Relaxed structures from a DFT study of gaseous IrO; name: iridium monoxide

They can include metastable forms and fragments. An ion may have rearranged or come apart. Learned potentials proposed many of the starting structures.

The neutral form of IrO (1 Ir and 1 O atoms, quartet), relaxed in ωB97X-D3(BJ):
2
pbc="F F F"
Ir 0.559 0.609 0.172
O -0.559 -0.609 -0.172

The cation of IrO (1 Ir and 1 O atoms, charge +1, quintet), relaxed in ωB97X-D3(BJ):
2
pbc="F F F"
Ir 0.582 0.614 0.135
O -0.582 -0.614 -0.135

The anion of IrO (1 Ir and 1 O atoms, charge -1, triplet), relaxed in ωB97X-D3(BJ):
2
pbc="F F F"
Ir 0.578 0.609 0.134
O -0.578 -0.609 -0.134
